Relaxed surfaces of MgBe7O8 (P3m1)

Miller indices refer to the conventional cell with roughly a = 5.5 Å, c = 4.5 Å. A slab's termination, or an adsorbate's site, needn't be the most stable one. Unless it was free, the lattice is the bulk crystal's, which may come from another functional.

A (10-10) slab (21 Be, 3 Mg and 24 O atoms), relaxed in r2SCAN with the first 16 atoms held:
48
Lattice="4.4494 0 0 0 5.5492 0 0 0 27.1395" pbc="T T F"
Be 2.197 0 12.013
O 0.566 2.775 11.966
Be 2.248 2.775 11.966
O 0.583 0 12.123
Be 0.021 1.361 12.782
O 2.795 1.391 12.765
Be 0.021 4.188 12.782
O 2.795 4.158 12.765
O 0.583 1.251 14.29
Be 2.197 1.347 14.345
Be 2.197 4.202 14.345
O 0.583 4.298 14.29
Be 0.021 0 15.14
O 2.795 0 15.174
O 2.532 2.775 15.17
Mg 4.449 2.775 15.17
O 0.623 2.775 7.175
O 0.619 0 7.356
Be 2.117 0 7.543
Be 2.105 2.775 7.478
Be 0.062 1.431 7.857
Be 0.062 4.118 7.857
O 2.803 1.398 7.966
O 2.803 4.151 7.966
O 0.6 1.552 9.482
O 0.6 3.997 9.482
Be 2.192 1.442 9.604
Be 2.192 4.107 9.604
Mg 0.025 0 10.323
Be 0.037 2.775 10.331
O 2.542 0 10.364
O 2.803 2.775 10.384
O 0.569 0 16.759
Be 2.261 0 16.766
Be 2.204 2.775 16.831
O 0.575 2.775 16.961
O 2.8 1.369 17.542
O 2.8 4.18 17.542
Be 0.013 1.361 17.562
Be 0.013 4.189 17.562
O 0.575 1.471 19.127
O 0.575 4.079 19.127
Be 2.222 1.4 19.202
Be 2.222 4.15 19.202
Be 4.303 2.775 19.489
O 2.832 2.775 19.826
O 2.545 0 19.99
Mg 0.025 0 20.171

A (11-20) slab (28 Be, 4 Mg and 32 O atoms), relaxed in r2SCAN:
64
Lattice="4.4494 0 0 0 9.6115 0 0 0 25.4255" pbc="T T F"
O 0.615 4.072 7.199
O 2.846 2.537 7.309
Be 4.354 2.73 7.461
Be 2.106 3.875 7.477
Mg 0.077 9.471 8.328
O 0.586 1.701 8.444
Be 2.24 1.572 8.485
Be 0.042 4.893 8.467
O 2.577 9.594 8.53
O 2.8 4.857 8.575
O 0.609 6.374 8.743
Be 2.117 6.24 8.944
O 0.591 3.868 9.752
Be 0.024 2.352 9.898
Be 2.216 8.826 9.922
O 2.803 2.379 9.959
Be 2.194 3.907 9.96
Be 0.033 7.233 10.003
O 2.803 7.204 9.988
O 0.575 8.754 10.011
O 0.568 1.594 11.295
Be 2.25 1.581 11.305
Mg 0.017 4.796 11.28
O 2.528 4.802 11.324
Be 0.014 9.581 11.293
O 2.79 9.608 11.325
Be 2.194 6.467 11.404
O 0.585 6.571 11.384
O 0.573 8.747 12.577
Be 0.018 2.424 12.704
O 2.793 2.403 12.681
Be 0.018 7.23 12.722
O 2.793 7.209 12.744
Be 2.191 8.791 12.658
O 0.573 3.941 12.849
Be 2.191 3.985 12.768
Be 2.194 1.661 14.021
O 0.585 1.766 14.042
Be 0.014 4.776 14.133
O 2.79 4.802 14.101
O 0.568 6.399 14.13
Be 2.25 6.387 14.12
Mg 0.017 9.602 14.145
O 2.528 9.608 14.101
Be 0.033 2.427 15.422
O 2.803 2.398 15.438
O 0.575 3.948 15.414
Be 2.216 4.02 15.503
Be 0.024 7.157 15.527
O 2.803 7.185 15.466
Be 2.194 8.713 15.466
O 0.591 8.673 15.674
Be 2.117 1.435 16.481
O 0.609 1.568 16.682
O 2.8 0.052 16.85
O 2.577 4.788 16.895
Be 2.24 6.378 16.94
Be 0.042 0.087 16.958
O 0.586 6.507 16.981
Mg 0.077 4.665 17.098
Be 2.106 8.681 17.948
Be 4.354 7.535 17.965
O 2.846 7.343 18.117
O 0.615 8.878 18.227

A (10-10) slab (21 Be, 3 Mg and 24 O atoms), relaxed in r2SCAN with the first 16 atoms held:
48
Lattice="4.4494 0 0 0 5.5492 0 0 0 27.229" pbc="T T F"
O 0.583 1.251 11.966
Be 2.197 1.347 12.021
Be 2.197 4.202 12.021
O 0.583 4.298 11.966
Be 0.021 0 12.815
O 2.795 0 12.85
O 2.532 2.775 12.845
Mg 4.449 2.775 12.845
O 0.566 0 14.447
Be 2.248 0 14.447
Be 2.197 2.775 14.494
O 0.583 2.775 14.605
O 2.795 1.384 15.246
O 2.795 4.165 15.246
Be 0.021 1.413 15.263
Be 0.021 4.136 15.263
O 0.637 1.546 7.14
O 0.637 4.003 7.14
Be 2.055 1.453 7.548
Be 2.055 4.096 7.548
Be 0.018 2.775 7.816
Mg 4.442 0 7.88
O 2.544 0 8.047
O 2.809 2.775 8.062
O 0.57 0 9.733
Be 2.188 0 9.736
O 0.59 2.775 9.701
Be 2.232 2.775 9.738
Be 0.039 1.365 10.435
O 2.795 1.384 10.449
Be 0.039 4.184 10.435
O 2.795 4.165 10.449
Be 2.218 1.411 16.827
O 0.583 1.504 16.79
O 0.583 4.045 16.79
Be 2.218 4.139 16.827
Be 4.443 2.775 17.514
O 2.539 0 17.633
O 2.816 2.775 17.595
Mg 0.042 0 17.767
O 0.671 2.775 19.332
Be 2.356 2.775 19.267
Be 2.309 0 19.412
O 0.686 0 19.652
O 2.946 1.399 19.879
Be 4.448 1.424 19.877
Be 4.448 4.125 19.877
O 2.946 4.15 19.879

A (21-30) slab (42 Be, 6 Mg and 48 O atoms), relaxed in r2SCAN with the first 38 atoms held:
96
Lattice="4.4494 0 0 0 14.6818 0 0 0 24.6483" pbc="T T F"
Be 0.021 0.495 10.223
O 2.795 0.528 10.216
Be 0.021 7.875 10.189
O 2.795 7.864 10.221
Be 2.197 12.106 10.814
O 0.583 12.215 10.793
Be 2.197 4.704 10.867
O 0.583 4.668 10.971
O 2.795 3.143 11.122
Be 0.021 3.166 11.148
O 2.532 10.487 11.125
Mg 4.449 10.487 11.125
O 0.583 14.579 11.612
O 0.566 7.341 11.731
Be 2.248 7.341 11.731
Be 2.197 14.651 11.695
Be 0.021 5.738 12.039
O 2.795 5.772 12.033
Be 0.021 13.119 12.005
O 2.795 13.107 12.037
Be 2.197 2.668 12.63
O 0.583 2.776 12.609
Be 2.197 9.947 12.683
O 0.583 9.911 12.788
O 2.532 1.049 12.942
Mg 4.449 1.049 12.942
O 2.795 8.387 12.939
Be 0.021 8.409 12.964
O 0.583 5.14 13.428
Be 2.197 5.213 13.512
O 0.566 12.584 13.547
Be 2.248 12.584 13.547
Be 0.021 3.68 13.822
O 2.795 11.015 13.849
O 2.795 3.669 13.854
Be 0.021 10.982 13.856
Be 2.197 7.911 14.446
O 0.583 8.02 14.426
O 0.624 1.602 7.119
O 0.601 9 7.205
Mg 0.056 14.513 7.296
Be 2.076 1.425 7.493
Be 2.094 8.861 7.5
O 2.58 14.63 7.513
O 2.831 7.511 7.612
Be 4.342 7.73 7.711
O 0.625 4.006 7.927
Be 0.006 2.6 8.141
O 0.599 11.561 8.23
Be 2.06 3.981 8.331
Be 0.031 10.056 8.287
O 2.799 2.572 8.387
O 2.787 10.03 8.397
Be 2.103 11.456 8.46
Be 2.201 6.855 8.947
O 0.581 6.989 8.926
Be 2.206 14.141 9.018
O 0.571 14.11 9.096
Mg 0.019 5.205 9.199
O 2.531 5.214 9.274
Be 0.032 12.621 9.331
O 2.798 12.573 9.333
O 0.58 9.331 9.767
Be 2.185 9.38 9.939
O 0.585 2.069 9.978
Be 2.227 2.054 9.987
Be 2.201 0.495 14.466
O 0.58 0.477 14.645
O 2.798 13.63 14.725
Mg 0.049 6.264 14.84
O 2.523 6.296 14.765
Be 0.017 13.62 14.779
O 0.576 10.425 15.305
O 0.582 3.176 15.361
Be 2.27 3.171 15.37
Be 2.219 10.521 15.378
O 2.8 1.606 15.639
Be 0.031 8.945 15.621
Be 0.031 1.622 15.728
O 2.806 8.93 15.655
Be 2.241 13.117 16.315
O 0.586 13.258 16.323
Be 4.37 4.199 16.399
Be 2.242 5.653 16.45
O 2.863 4.196 16.455
O 0.611 5.605 16.646
O 2.571 11.549 16.587
Mg 0.068 11.486 16.792
Be 2.117 0.868 16.903
Be 2.15 8.121 16.856
O 0.629 8.274 17.03
O 0.617 1.107 17.138
Be 4.351 14.424 17.133
Be 4.381 6.909 17.298
O 2.846 14.257 17.323
O 2.867 6.851 17.353
